Relaxed point defects in Mg2Al2O5 (Pmma)

Each is one defect in a periodic cell, named by the atoms that it adds and removes. Nearby atoms may have rearranged, and its site needn't be the most stable one. Unless it was free, the lattice is the bulk crystal's, which may come from another functional.

One interstitial Cu atom (Al128CuMg128O320, charge +1), relaxed in r2SCAN:
577
Lattice="11.6242 -11.5231 0 -11.6242 -11.5231 0 0 0 -20.1134" pbc="T T T"
O 1.452 -18.563 -20.052
O -10.172 -12.81 -20.051
O -10.172 -10.247 -20.054
O -4.363 -18.566 -20.045
O -4.363 -16.002 -20.044
O 1.452 -16.002 -20.044
O -4.357 -12.806 -20.043
O 1.452 -12.806 -20.041
O 7.261 -12.806 -20.043
O -4.357 -10.241 -20.044
O 1.452 -10.242 -20.041
O 7.261 -10.241 -20.044
O -4.358 -7.043 -20.045
O 1.452 -7.046 -20.043
O -4.358 -4.479 -20.044
O 1.452 -4.484 -20.044
Mg -1.47 -20.166 -19.087
Mg -7.262 -14.409 -19.07
Mg -1.453 -14.401 -19.067
Mg 4.359 -14.401 -19.067
Mg -7.248 -8.643 -19.087
Mg -1.449 -8.643 -19.067
Mg 4.355 -8.643 -19.067
Mg -1.456 -2.885 -19.07
Al 1.452 -18.713 -18.162
O -5.637 -17.284 -18.236
O -3.091 -17.284 -18.239
O 0.178 -17.287 -18.238
O 2.726 -17.287 -18.239
O -11.446 -11.53 -18.243
O -8.897 -11.53 -18.243
O -5.629 -11.523 -18.237
O -3.082 -11.524 -18.235
O 0.178 -11.525 -18.234
O 2.726 -11.525 -18.235
O 5.986 -11.524 -18.235
O 8.533 -11.523 -18.238
Al -10.172 -10.1 -18.168
O -5.629 -5.761 -18.238
O -3.083 -5.761 -18.236
O 0.178 -5.765 -18.236
O 2.726 -5.765 -18.236
Al 1.453 -1.449 -18.155
Al -4.362 -15.849 -18.142
Al 1.452 -15.847 -18.142
Al -4.356 -12.959 -18.141
Al 1.453 -12.957 -18.139
Al 7.261 -12.959 -18.141
Al -4.352 -10.089 -18.143
Al 1.452 -10.09 -18.138
Al 7.257 -10.09 -18.143
Al -4.352 -7.195 -18.144
Al 1.452 -7.2 -18.139
Al 7.257 -7.194 -18.144
Al -4.358 -4.326 -18.142
Al 1.452 -4.335 -18.142
O 0.2 -20.165 -18.035
O 2.706 -20.166 -18.035
O -5.607 -14.403 -18.005
O -3.109 -14.406 -18.004
O 0.203 -14.406 -18.003
O 2.702 -14.406 -18.004
O 6.015 -14.406 -18.004
O 8.513 -14.403 -18.005
O -5.601 -8.641 -18.009
O -3.106 -8.642 -18.004
O 0.204 -8.644 -18.002
O 2.701 -8.644 -18.003
O 6.012 -8.642 -18.004
O 8.506 -8.641 -18.01
O 0.202 -2.887 -18.01
O 2.704 -2.888 -18.01
Mg -1.46 -17.272 -17.173
Mg 4.364 -17.272 -17.173
Mg -7.261 -11.531 -17.172
Mg -1.451 -11.523 -17.158
Mg 4.355 -11.523 -17.158
Mg 10.166 -11.531 -17.172
Mg -1.452 -5.765 -17.161
Mg 4.356 -5.765 -17.161
O 1.453 -21.55 -16.227
O -1.469 -21.42 -16.154
Al -0.063 -20.152 -16.191
O -1.47 -18.902 -16.153
O 1.454 -18.815 -16.203
O -4.359 -15.769 -16.192
O 1.453 -15.772 -16.194
O 7.265 -15.769 -16.192
O -4.357 -13.04 -16.192
O 1.453 -13.041 -16.19
O 7.264 -13.039 -16.192
O -4.355 -10.006 -16.192
O 1.453 -10.009 -16.19
O 7.262 -10.006 -16.193
O -7.249 -9.896 -16.154
Al -8.655 -8.628 -16.19
O -7.248 -7.379 -16.153
O -4.355 -7.277 -16.193
O 1.453 -7.28 -16.191
O 7.261 -7.277 -16.193
O 1.453 -4.251 -16.194
O 1.454 -1.539 -16.207
O -7.263 -15.662 -16.139
O -1.452 -15.661 -16.134
O 4.357 -15.661 -16.134
Al -8.699 -14.418 -16.123
Al -5.825 -14.407 -16.119
Al -2.89 -14.403 -16.116
Al -0.015 -14.401 -16.117
Al 2.921 -14.401 -16.116
Al 5.796 -14.403 -16.117
O -7.265 -13.15 -16.14
O -1.453 -13.149 -16.136
O 4.358 -13.149 -16.136
O -1.451 -9.899 -16.136
O 4.356 -9.899 -16.136
Al -5.802 -8.638 -16.125
Al -2.881 -8.643 -16.116
Al -0.013 -8.644 -16.115
Al 2.919 -8.644 -16.115
Al 5.787 -8.642 -16.117
Al 8.709 -8.638 -16.125
O -1.451 -7.387 -16.136
O 4.356 -7.387 -16.136
O -1.456 -4.139 -16.138
Al -2.893 -2.884 -16.119
Al -0.019 -2.894 -16.123
O -1.454 -1.627 -16.14
Al -10.17 -11.578 -15.167
Al -4.366 -17.282 -15.137
Al 1.454 -17.282 -15.147
Al -4.347 -11.525 -15.139
Al 1.454 -11.523 -15.133
Al 7.255 -11.525 -15.139
Al -4.351 -5.759 -15.137
Al 1.454 -5.766 -15.134
O -2.722 -20.16 -14.304
O -0.256 -20.159 -14.339
O -2.769 -17.283 -14.305
O -0.139 -17.299 -14.308
O 3.047 -17.299 -14.308
O 5.678 -17.282 -14.305
O -8.524 -14.403 -14.301
O -6.004 -14.406 -14.3
O -2.711 -14.403 -14.297
O -0.192 -14.407 -14.297
O 3.098 -14.407 -14.297
O 5.617 -14.403 -14.297
O -8.569 -11.526 -14.32
O -5.943 -11.523 -14.307
O -2.761 -11.523 -14.305
O -0.139 -11.525 -14.304
O 3.048 -11.524 -14.305
O 5.669 -11.523 -14.304
O 8.852 -11.522 -14.307
O 11.478 -11.526 -14.32
Al -7.215 -10.098 -14.253
Al 10.123 -10.097 -14.253
O -8.46 -8.637 -14.338
O -5.995 -8.637 -14.304
O -2.711 -8.643 -14.297
O -0.193 -8.643 -14.297
O 3.099 -8.643 -14.296
O 5.617 -8.642 -14.298
O -2.762 -5.762 -14.305
O -0.139 -5.761 -14.305
O 3.048 -5.761 -14.306
O 5.67 -5.762 -14.304
O -2.714 -2.883 -14.299
O -0.194 -2.88 -14.302
Al -1.485 -18.7 -14.248
Al -1.453 -15.837 -14.238
Al 4.36 -15.836 -14.238
Al -7.257 -12.976 -14.244
Al -1.45 -12.962 -14.237
Al 4.357 -12.962 -14.237
Al -1.449 -10.082 -14.237
Al 4.356 -10.082 -14.237
Al -7.231 -7.177 -14.248
Al -1.45 -7.204 -14.237
Al 4.357 -7.204 -14.237
Al -1.452 -4.325 -14.239
Al 4.359 -4.325 -14.239
Al -1.46 -1.453 -14.243
Cu 1.454 -20.867 -13.91
O -1.46 -18.711 -12.342
O 4.368 -18.711 -12.341
O -1.451 -15.862 -12.344
O 4.358 -15.862 -12.344
Mg -5.714 -14.405 -12.27
Mg -3.001 -14.402 -12.269
Mg 0.097 -14.402 -12.269
Mg 2.811 -14.402 -12.268
Mg 5.908 -14.402 -12.27
Mg 8.621 -14.405 -12.269
O -1.451 -12.953 -12.341
O 4.359 -12.953 -12.341
O -7.262 -12.946 -12.346
O 10.17 -12.946 -12.346
O -7.269 -10.086 -12.348
O -1.452 -10.096 -12.341
O 4.359 -10.095 -12.341
O 10.176 -10.086 -12.348
Mg -5.696 -8.639 -12.271
Mg -2.993 -8.641 -12.268
Mg 0.098 -8.642 -12.271
Mg 2.809 -8.642 -12.27
Mg 5.9 -8.641 -12.269
Mg 8.604 -8.638 -12.271
O -1.451 -7.188 -12.342
O 4.359 -7.188 -12.342
O -1.452 -4.33 -12.343
O 4.359 -4.33 -12.343
Mg 0.096 -2.883 -12.273
Mg 2.811 -2.883 -12.272
Mg -5.744 -17.283 -12.182
Mg -2.983 -17.277 -12.175
Mg 0.072 -17.28 -12.181
Mg 2.836 -17.28 -12.18
Mg -11.572 -11.538 -12.171
Mg -8.769 -11.537 -12.171
Mg -5.732 -11.526 -12.176
Mg -2.972 -11.523 -12.182
Mg 0.074 -11.523 -12.182
Mg 2.835 -11.523 -12.182
Mg 5.88 -11.523 -12.182
Mg 8.64 -11.526 -12.176
Mg -5.733 -5.754 -12.175
Mg -2.972 -5.76 -12.181
Mg 0.073 -5.761 -12.183
Mg 2.835 -5.761 -12.183
O 1.454 -21.602 -12.056
Mg -0.006 -20.123 -12.077
Mg 2.913 -20.124 -12.078
O -4.361 -18.712 -12.097
O 1.454 -18.743 -12.072
O -4.359 -15.852 -12.098
O 1.454 -15.861 -12.098
O -4.357 -12.953 -12.098
O 1.454 -12.956 -12.099
O 7.265 -12.953 -12.098
O -10.171 -12.941 -12.102
O -4.358 -10.092 -12.098
O 1.454 -10.093 -12.1
O 7.265 -10.092 -12.098
O -4.356 -7.189 -12.097
O 1.454 -7.19 -12.1
O -4.357 -4.329 -12.098
O 1.454 -4.327 -12.1
O -0.002 -23.038 -10.057
O -2.904 -20.164 -10.058
O -2.909 -17.282 -10.053
O -0.004 -17.289 -10.054
O 2.909 -17.289 -10.053
Mg -7.266 -15.831 -10.053
Mg -4.362 -15.829 -10.06
Mg 1.453 -15.827 -10.058
Mg 7.268 -15.829 -10.06
O -8.718 -14.399 -10.063
O -5.813 -14.402 -10.06
O -2.906 -14.404 -10.06
O 0 -14.406 -10.061
O 2.906 -14.406 -10.06
O 5.811 -14.404 -10.06
Mg -4.356 -12.977 -10.061
Mg -1.452 -12.975 -10.052
Mg 1.453 -12.975 -10.063
Mg 4.358 -12.975 -10.053
Mg 7.262 -12.977 -10.061
O -8.717 -11.515 -10.057
O -5.812 -11.523 -10.057
O -2.906 -11.523 -10.06
O 0 -11.524 -10.06
O 2.906 -11.524 -10.06
O 5.812 -11.523 -10.06
O 8.717 -11.523 -10.057
Mg -4.352 -10.069 -10.06
Mg -1.451 -10.069 -10.053
Mg 1.453 -10.069 -10.064
Mg 4.356 -10.069 -10.053
Mg 7.258 -10.069 -10.06
O -5.815 -8.641 -10.057
O -2.905 -8.642 -10.06
O 0 -8.642 -10.061
O 2.905 -8.642 -10.061
O 5.811 -8.642 -10.06
Mg -4.352 -7.213 -10.06
Mg -1.451 -7.214 -10.053
Mg 1.453 -7.214 -10.065
Mg 4.356 -7.214 -10.053
Mg 7.257 -7.213 -10.06
O -5.809 -5.759 -10.053
O -2.905 -5.76 -10.059
O 0 -5.759 -10.061
O 2.905 -5.759 -10.061
O 5.81 -5.76 -10.059
Mg -1.452 -4.308 -10.053
Mg 1.453 -4.308 -10.064
O -2.906 -2.879 -10.06
O 0 -2.876 -10.063
Mg 1.453 -1.456 -10.058
Mg 1.453 -21.602 -9.991
O -0.01 -20.164 -10.032
Mg -1.475 -18.72 -10.012
Mg 1.453 -18.72 -10.008
Mg -1.455 -15.826 -10.048
Mg 4.361 -15.826 -10.048
Mg -7.262 -12.981 -10.045
Mg -7.246 -10.081 -10.018
Mg 10.152 -10.08 -10.018
O -8.709 -8.641 -10.032
Mg -7.244 -7.197 -10.012
Mg -1.457 -1.458 -10.045
O -1.459 -18.712 -8.001
O 4.363 -18.712 -8.001
O -1.456 -15.852 -8.016
O 4.359 -15.852 -8.016
O -7.265 -12.954 -8.017
O -1.454 -12.953 -8.02
O 4.358 -12.953 -8.02
O 10.169 -12.954 -8.017
O -7.262 -10.094 -8.004
O -1.453 -10.092 -8.02
O 4.357 -10.092 -8.02
O 10.166 -10.094 -8.004
O -1.453 -7.191 -8.021
O 4.357 -7.191 -8.02
O -1.453 -4.33 -8.021
O 4.357 -4.33 -8.021
Mg -2.844 -17.278 -7.923
Mg -0.077 -17.276 -7.917
Mg 2.981 -17.276 -7.917
Mg 5.747 -17.277 -7.923
Mg -8.642 -11.529 -7.916
Mg -5.877 -11.527 -7.924
Mg -2.833 -11.522 -7.934
Mg -0.072 -11.521 -7.936
Mg 2.975 -11.521 -7.936
Mg 5.736 -11.522 -7.933
Mg 8.781 -11.527 -7.925
Mg 11.546 -11.529 -7.916
Mg -2.833 -5.761 -7.933
Mg -0.072 -5.762 -7.936
Mg 2.974 -5.762 -7.936
Mg 5.736 -5.761 -7.933
Mg -2.822 -20.164 -7.835
Mg -0.109 -20.163 -7.816
O -4.362 -18.712 -7.777
O 1.452 -18.713 -7.776
O -4.362 -15.855 -7.777
O 1.452 -15.858 -7.777
Mg -8.623 -14.407 -7.844
Mg -5.909 -14.406 -7.844
Mg -2.811 -14.4 -7.845
Mg -0.097 -14.4 -7.844
Mg 3.002 -14.399 -7.845
Mg 5.715 -14.4 -7.844
O -4.359 -12.951 -7.778
O 1.452 -12.951 -7.78
O 7.263 -12.95 -7.778
O -10.172 -12.947 -7.778
O -10.172 -10.093 -7.778
O -4.359 -10.094 -7.778
O 1.452 -10.095 -7.781
O 7.263 -10.095 -7.778
Mg -8.61 -8.64 -7.816
Mg -5.899 -8.641 -7.835
Mg -2.806 -8.641 -7.844
Mg -0.095 -8.642 -7.849
Mg 2.999 -8.642 -7.849
Mg 5.71 -8.642 -7.844
O -4.358 -7.189 -7.777
O 1.452 -7.188 -7.781
O -4.358 -4.332 -7.777
O 1.452 -4.331 -7.781
Mg -2.812 -2.883 -7.844
Mg -0.097 -2.884 -7.844
Al 1.452 -18.722 -5.87
Al -4.362 -15.843 -5.879
Al 1.452 -15.839 -5.878
Al -4.358 -12.964 -5.879
Al 1.452 -12.962 -5.882
Al 7.262 -12.964 -5.879
Al -10.172 -10.085 -5.87
Al -4.356 -10.083 -5.879
Al 1.452 -10.081 -5.884
Al 7.26 -10.083 -5.878
Al -4.356 -7.201 -5.878
Al 1.452 -7.203 -5.884
Al 7.26 -7.201 -5.878
Al -4.358 -4.319 -5.879
Al 1.452 -4.323 -5.882
Al 1.452 -1.444 -5.877
O 0.196 -20.166 -5.815
O 2.709 -20.166 -5.815
O -5.674 -17.284 -5.814
O -3.051 -17.284 -5.811
O 0.14 -17.285 -5.81
O 2.763 -17.285 -5.809
O -5.618 -14.403 -5.822
O -3.101 -14.404 -5.823
O 0.194 -14.403 -5.823
O 2.711 -14.403 -5.823
O 6.006 -14.404 -5.822
O 8.523 -14.403 -5.823
O -11.484 -11.522 -5.81
O -8.861 -11.522 -5.81
O -5.67 -11.523 -5.812
O -3.048 -11.523 -5.814
O 0.14 -11.523 -5.817
O 2.763 -11.523 -5.816
O 5.951 -11.523 -5.814
O 8.573 -11.523 -5.812
O -5.615 -8.642 -5.82
O -3.099 -8.642 -5.823
O 0.194 -8.642 -5.826
O 2.711 -8.642 -5.826
O 6.004 -8.642 -5.822
O 8.52 -8.642 -5.82
O -5.67 -5.761 -5.811
O -3.048 -5.761 -5.814
O 0.14 -5.761 -5.817
O 2.762 -5.761 -5.817
O 0.194 -2.881 -5.823
O 2.711 -2.881 -5.824
Al -1.457 -17.284 -4.983
Al 4.36 -17.284 -4.983
Al -7.264 -11.524 -4.983
Al -1.452 -11.523 -4.988
Al 4.356 -11.523 -4.988
Al 10.167 -11.524 -4.983
Al -1.453 -5.762 -4.988
Al 4.356 -5.762 -4.988
O 1.453 -21.421 -3.976
Al 0.014 -20.166 -3.998
Al 2.892 -20.165 -3.999
O 1.453 -18.911 -3.976
O -4.359 -15.658 -3.983
O 1.453 -15.657 -3.983
O 7.265 -15.658 -3.983
Al -5.797 -14.405 -4.005
Al -2.921 -14.403 -4.005
Al 0.014 -14.401 -4.005
Al 2.891 -14.401 -4.005
Al 5.826 -14.403 -4.005
Al 8.702 -14.405 -4.006
O -4.359 -13.149 -3.983
O 1.453 -13.148 -3.984
O 7.264 -13.149 -3.983
O -4.357 -9.897 -3.982
O 1.453 -9.897 -3.987
O 7.263 -9.897 -3.982
Al -5.793 -8.642 -4.004
Al -2.918 -8.643 -4.005
Al 0.016 -8.643 -4.008
Al 2.89 -8.643 -4.008
Al 5.823 -8.643 -4.005
Al 8.699 -8.642 -4.004
O -4.357 -7.388 -3.982
O 1.453 -7.388 -3.987
O 7.262 -7.388 -3.982
O 1.453 -4.137 -3.984
Al 0.014 -2.884 -4.006
Al 2.891 -2.884 -4.006
O 1.453 -1.628 -3.983
O -1.455 -21.53 -3.929
O -1.455 -18.801 -3.929
O -7.266 -15.77 -3.931
O -1.454 -15.768 -3.93
O 4.359 -15.767 -3.93
O -7.265 -13.04 -3.93
O -1.453 -13.038 -3.931
O 4.358 -13.038 -3.931
O -7.265 -10.007 -3.929
O -1.452 -10.008 -3.931
O 4.357 -10.007 -3.931
O -7.265 -7.278 -3.929
O -1.452 -7.278 -3.931
O 4.357 -7.278 -3.931
O -1.453 -4.247 -3.931
O -1.454 -1.517 -3.931
Mg -4.362 -17.284 -2.965
Mg 1.453 -17.281 -2.963
Mg -10.171 -11.528 -2.962
Mg -4.355 -11.524 -2.965
Mg 1.453 -11.521 -2.966
Mg 7.261 -11.524 -2.965
Mg -4.356 -5.761 -2.965
Mg 1.453 -5.764 -2.967
O -2.704 -20.166 -2.116
O -0.209 -20.166 -2.115
O -8.513 -14.405 -2.118
O -6.017 -14.406 -2.118
O -2.701 -14.403 -2.118
O -0.205 -14.403 -2.118
O 3.11 -14.403 -2.117
O 5.606 -14.403 -2.118
O -8.509 -8.643 -2.114
O -6.015 -8.643 -2.116
O -2.698 -8.643 -2.118
O -0.203 -8.643 -2.12
O 3.109 -8.643 -2.119
O 5.603 -8.643 -2.119
O -2.702 -2.883 -2.118
O -0.206 -2.882 -2.119
Al -1.456 -18.717 -1.985
Al 4.363 -18.717 -1.985
Al -1.454 -15.848 -1.985
Al 4.36 -15.848 -1.985
Al -7.262 -12.961 -1.986
Al -1.451 -12.956 -1.985
Al 4.358 -12.957 -1.985
Al 10.168 -12.961 -1.986
Al -7.261 -10.091 -1.985
Al -1.45 -10.089 -1.985
Al 4.356 -10.089 -1.985
Al 10.167 -10.091 -1.985
Al -1.45 -7.197 -1.985
Al 4.357 -7.198 -1.985
Al -1.452 -4.33 -1.985
Al 4.359 -4.329 -1.985
O -2.729 -17.282 -1.889
O -0.18 -17.283 -1.89
O 3.087 -17.283 -1.89
O 5.636 -17.282 -1.889
O -8.536 -11.526 -1.891
O -5.987 -11.525 -1.889
O -2.725 -11.523 -1.888
O -0.176 -11.523 -1.888
O 3.083 -11.523 -1.888
O 5.632 -11.523 -1.888
O 8.894 -11.526 -1.889
O 11.443 -11.526 -1.891
O -2.726 -5.763 -1.889
O -0.177 -5.763 -1.889
O 3.084 -5.763 -1.889
O 5.632 -5.763 -1.889
Mg 1.453 -20.166 -1.066
Mg -4.359 -14.404 -1.062
Mg 1.452 -14.401 -1.061
Mg 7.264 -14.404 -1.062
Mg -4.354 -8.642 -1.062
Mg 1.452 -8.644 -1.06
Mg 7.259 -8.642 -1.062
Mg 1.452 -2.889 -1.065
O -1.455 -18.562 -0.082
O 4.362 -18.562 -0.082
O -1.454 -16.002 -0.08
O 4.361 -16.002 -0.079
O -7.262 -12.807 -0.081
O -1.451 -12.804 -0.081
O 4.358 -12.804 -0.081
O 10.169 -12.807 -0.081
O -7.262 -10.248 -0.082
O -1.451 -10.242 -0.08
O 4.358 -10.242 -0.08
O 10.169 -10.248 -0.082
O -1.452 -7.044 -0.081
O 4.359 -7.044 -0.081
O -1.452 -4.483 -0.082
O 4.358 -4.483 -0.082
Al -2.911 -17.282 -0.009
Al -0.003 -17.28 -0.011
Al 2.908 -17.28 -0.011
Al -8.714 -11.531 -0.014
Al -5.807 -11.526 -0.008
Al -2.903 -11.523 -0.007
Al 0.001 -11.523 -0.005
Al 2.904 -11.523 -0.005
Al 5.808 -11.523 -0.006
Al 8.712 -11.526 -0.009
Al -5.808 -5.759 -0.009
Al -2.903 -5.762 -0.008
Al 0.001 -5.765 -0.007
Al 2.905 -5.765 -0.007
Al 5.809 -5.762 -0.007
Al -0.004 -0.008 -0.013
